Relaxed surfaces of Sr2DyRuO6 (C2/m)

Miller indices refer to the conventional cell with roughly a = 9.9 Å, b = 5.7 Å, c = 5.8 Å, beta = 124.9°. A slab's termination, or an adsorbate's site, needn't be the most stable one. Unless it was free, the lattice is the bulk crystal's, which may come from another functional.

A (11-1) slab (4 Dy, 24 O, 4 Ru and 8 Sr atoms), relaxed in r2SCAN+rVV10 with the first 17 atoms held:
40
Lattice="5.7305 0 0 0.0456 5.7967 0 0 0 30.1719" pbc="T T F"
Ru 0.006 0.071 12.119
O 1.612 1.174 12.098
Dy 2.894 2.97 12.119
O 4.175 4.765 12.139
O 4.646 1.657 12.446
O 0.291 5.63 14.038
Sr 2.862 0.06 14.123
Sr 0.043 3.053 14.205
O 2.659 3.279 14.29
O 3.989 1.456 15.882
Dy 0.011 0.143 16.21
O 1.292 1.938 16.23
Ru 2.899 3.041 16.21
O 4.506 4.144 16.189
O 1.809 4.627 16.537
O 3.139 2.803 18.129
Sr 0.025 3.03 18.214
O 4.206 1.62 7.749
Dy 5.724 0.044 8.023
O 1.534 1.597 8.197
Ru 2.928 2.904 8.222
O 4.239 4.298 8.222
O 1.566 4.289 8.427
Sr 0.032 2.902 9.942
Sr 2.846 0.024 10.02
O 3.194 2.629 10.018
O 5.512 0.316 10.155
O 1.144 4.285 11.773
Sr 2.901 0.231 18.26
O 5.541 0.435 18.388
O 1.129 4.391 20.04
Ru 0.014 0.219 20.334
O 1.645 1.289 20.299
Dy 2.929 3.095 20.343
O 4.169 4.92 20.302
O 4.694 1.826 20.604
Sr 2.818 0.106 22.164
Sr 0.187 3.302 22.167
O 0.225 5.792 22.253
O 2.616 3.444 22.476

A (100) slab (6 Dy, 36 O, 6 Ru and 12 Sr atoms), relaxed in r2SCAN+rVV10 with the first 20 atoms held:
60
Lattice="8.1832 0 0 -0.1091 8.1825 0 0 0 26.0496" pbc="T T F"
O 3.738 0.349 11.759
O 7.775 4.44 11.759
Sr 6.128 2.028 11.877
Sr 1.954 2.11 11.926
Sr 1.982 6.119 11.877
Sr 5.991 6.201 11.926
O 4.344 3.788 12.044
O 0.198 7.88 12.044
O 6.221 0.021 13.571
O 8.136 1.962 13.571
O 2.075 4.112 13.571
O 3.99 6.053 13.571
Dy 4.045 0.046 13.931
Ru 8.136 0.046 13.931
Ru 3.99 4.137 13.931
Dy 8.082 4.137 13.931
O 1.869 0.071 14.291
O 3.991 2.222 14.291
O 5.906 4.162 14.291
O 8.028 6.313 14.291
O 7.973 0.441 7.717
O 3.826 4.532 7.717
O 0.159 3.901 7.93
O 4.196 7.993 7.93
Sr 6.013 1.816 8.019
Sr 1.688 1.985 8.021
Sr 1.867 5.908 8.019
Sr 5.725 6.077 8.022
O 3.676 1.898 9.534
O 7.713 5.989 9.534
O 6.148 3.732 9.609
O 2.002 7.823 9.609
Dy 3.973 4.038 9.835
Ru 8.034 4.09 9.83
Dy 8.01 8.129 9.835
Ru 3.887 8.182 9.83
O 5.94 0.294 10.074
O 0.179 2.175 10.145
O 1.794 4.385 10.074
O 4.216 6.267 10.145
O 7.814 0.366 15.881
O 3.668 4.458 15.881
Sr 2.003 2.064 16.032
O 0.191 3.842 16.038
Sr 6.04 6.155 16.032
O 4.228 7.933 16.038
Sr 6.006 2.149 16.108
Sr 1.86 6.241 16.108
O 2.094 0.085 17.653
O 3.984 1.997 17.651
O 6.131 4.176 17.653
O 8.021 6.088 17.651
Ru 4.047 0.044 17.83
Ru 8.084 4.136 17.83
Dy 8.084 0.098 18.011
Dy 3.938 4.189 18.011
O 5.891 0.124 18.167
O 8.028 2.292 18.175
O 1.745 4.215 18.167
O 3.882 6.383 18.175

A (11-1) slab (4 Dy, 24 O, 4 Ru and 8 Sr atoms), relaxed in r2SCAN+rVV10:
40
Lattice="5.7305 0 0 0.0456 5.7967 0 0 0 31.6828" pbc="T T F"
O 5.427 0.299 7.814
Sr 3.001 0.134 8.154
O 1.442 4.511 9.292
Ru 0.039 0.078 9.613
O 1.515 1.353 9.677
O 4.331 4.589 9.782
Dy 2.873 3.006 9.873
O 4.387 1.445 10.04
O 0.36 5.647 11.615
Sr 5.717 3.009 11.713
Sr 2.862 0.056 11.76
O 2.581 3.285 11.909
O 4.014 1.483 13.461
O 4.483 4.155 13.728
Dy 0.018 0.126 13.751
Ru 2.896 3.036 13.845
O 1.321 1.907 13.872
O 1.794 4.603 14.184
O 3.186 2.816 15.731
Sr 0.032 3.029 15.78
Sr 2.886 0.226 15.904
O 5.463 0.439 15.952
O 1.169 4.449 17.5
Ru 0.022 0.219 17.838
O 1.598 1.348 17.811
Dy 2.9 3.13 17.932
O 4.211 4.898 17.956
O 4.636 1.774 18.222
O 0.382 5.768 19.774
Sr 0.056 3.201 19.924
Sr 2.931 0.247 19.971
O 2.603 3.405 20.068
O 4.261 1.811 21.643
Dy 0.045 0.251 21.811
O 4.363 4.464 21.901
O 1.404 1.904 22.007
Ru 2.88 3.178 22.071
O 1.522 4.543 22.391
Sr 5.648 3.122 23.529
O 3.222 2.958 23.87

A (11-1) slab (6 Dy, 36 O, 6 Ru and 12 Sr atoms), relaxed in r2SCAN+rVV10 with the first 24 atoms held:
60
Lattice="5.7305 0 0 0.0456 5.7967 0 0 0 38.3539" pbc="T T F"
Sr 2.862 0.06 14.123
Sr 0.043 3.053 14.205
O 2.659 3.279 14.29
O 3.989 1.456 15.882
Dy 0.011 0.143 16.21
O 1.292 1.938 16.23
Ru 2.899 3.041 16.21
O 4.506 4.144 16.189
O 1.809 4.627 16.537
O 3.139 2.803 18.129
Sr 0.025 3.03 18.214
Sr 2.891 0.226 18.296
O 5.508 0.452 18.381
O 1.152 4.426 19.973
Ru 0.017 0.214 20.301
O 1.624 1.317 20.28
Dy 2.905 3.113 20.301
O 4.186 4.908 20.321
O 4.657 1.8 20.628
O 0.302 5.773 22.22
Sr 2.873 0.203 22.305
Sr 0.054 3.196 22.387
O 2.671 3.422 22.472
O 4 1.599 24.064
O 4.212 1.623 7.776
Dy 5.726 0.045 8.02
O 1.538 1.594 8.209
Ru 2.929 2.904 8.25
O 4.242 4.3 8.241
O 1.566 4.289 8.437
Sr 2.848 0.019 10.031
O 3.188 2.633 10.046
Sr 0.032 2.905 9.951
O 5.515 0.321 10.155
O 1.16 4.288 11.771
Ru 0.009 0.069 12.099
O 1.605 1.178 12.102
O 4.191 4.749 12.133
Dy 2.895 2.962 12.172
O 4.637 1.632 12.469
O 0.291 5.621 14.029
Dy 0.021 0.286 24.391
O 1.304 2.074 24.401
Ru 2.906 3.182 24.391
O 4.507 4.294 24.376
O 1.808 4.761 24.711
O 3.128 2.944 26.306
Sr 2.908 0.368 26.44
Sr 0.042 3.175 26.374
O 5.555 0.581 26.567
O 1.138 4.53 28.214
Ru 0.024 0.359 28.512
O 1.656 1.428 28.482
Dy 2.938 3.235 28.521
O 4.178 5.06 28.474
O 4.703 1.965 28.781
Sr 2.833 0.246 30.343
Sr 0.198 3.441 30.342
O 0.184 0.132 30.43
O 2.627 3.586 30.653

A (100) slab (10 Dy, 60 O, 10 Ru and 20 Sr atoms), relaxed in r2SCAN+rVV10 with the first 40 atoms held:
100
Lattice="8.1832 0 0 -0.1091 8.1825 0 0 0 34.1677" pbc="T T F"
O 6.221 0.021 13.571
O 8.136 1.962 13.571
O 2.075 4.112 13.571
O 3.99 6.053 13.571
Dy 4.045 0.046 13.931
Ru 8.136 0.046 13.931
Ru 3.99 4.137 13.931
Dy 8.082 4.137 13.931
O 1.869 0.071 14.291
O 3.991 2.222 14.291
O 5.906 4.162 14.291
O 8.028 6.313 14.291
O 7.783 0.395 15.818
O 3.637 4.486 15.818
Sr 1.99 2.074 15.936
Sr 6.027 6.165 15.936
Sr 5.999 2.156 15.985
Sr 1.852 6.247 15.985
O 0.206 3.834 16.103
O 4.243 7.926 16.103
O 2.083 0.067 17.63
O 3.997 2.008 17.63
O 6.12 4.159 17.63
O 8.035 6.099 17.63
Ru 3.998 0.092 17.99
Dy 8.09 0.092 17.99
Dy 3.944 4.183 17.99
Ru 8.035 4.183 17.99
O 5.914 0.117 18.35
O 8.036 2.268 18.35
O 1.767 4.208 18.35
O 3.89 6.359 18.35
O 3.644 0.441 19.877
O 7.681 4.533 19.877
Sr 6.035 2.12 19.995
Sr 1.86 2.202 20.044
Sr 1.889 6.211 19.995
Sr 5.897 6.293 20.044
O 4.251 3.881 20.162
O 0.104 7.972 20.162
O 7.95 0.416 7.714
O 3.805 4.508 7.714
O 0.165 3.907 7.93
O 4.202 8 7.93
Sr 5.991 1.795 8.014
Sr 1.677 1.962 8.019
Sr 1.845 5.885 8.014
Sr 5.714 6.055 8.019
O 3.63 1.882 9.578
O 6.137 3.695 9.597
O 7.667 5.973 9.578
O 1.991 7.786 9.596
Dy 3.956 4.03 9.836
Ru 8.028 4.072 9.83
Dy 7.993 8.121 9.836
Ru 3.881 8.164 9.83
O 5.923 0.326 10.097
O 0.212 2.161 10.129
O 1.777 4.418 10.096
O 4.25 6.253 10.129
O 3.683 0.233 11.759
O 7.721 4.324 11.759
Sr 1.984 2.103 11.946
Sr 6.172 2.105 11.894
Sr 2.025 6.196 11.894
Sr 6.022 6.194 11.946
O 4.298 3.786 12.043
O 0.151 7.876 12.043
O 6.165 0.007 21.745
O 7.957 2.052 21.687
O 2.019 4.099 21.745
O 3.811 6.143 21.688
Dy 3.976 0.154 21.994
Dy 8.013 4.246 21.994
Ru 8.09 0.139 22.067
Ru 3.944 4.23 22.067
O 1.81 0.307 22.363
O 4.067 2.324 22.422
O 5.847 4.397 22.363
O -0.079 6.415 22.422
O 7.789 0.453 24
O 3.643 4.544 24
Sr 1.981 2.214 24.144
O 0.075 3.902 24.122
Sr 6.018 6.306 24.144
O 4.112 7.993 24.122
Sr 6 2.256 24.214
Sr 1.854 6.347 24.214
O 2.055 0.209 25.77
O 3.973 2.094 25.76
O 6.092 4.3 25.77
O 8.01 6.185 25.76
Ru 4.002 0.141 25.916
Ru 8.039 4.233 25.916
Dy 8.058 0.201 26.13
Dy 3.912 4.292 26.13
O 5.863 0.187 26.197
O 1.717 4.278 26.197
O 7.968 2.391 26.293
O 3.822 6.482 26.293
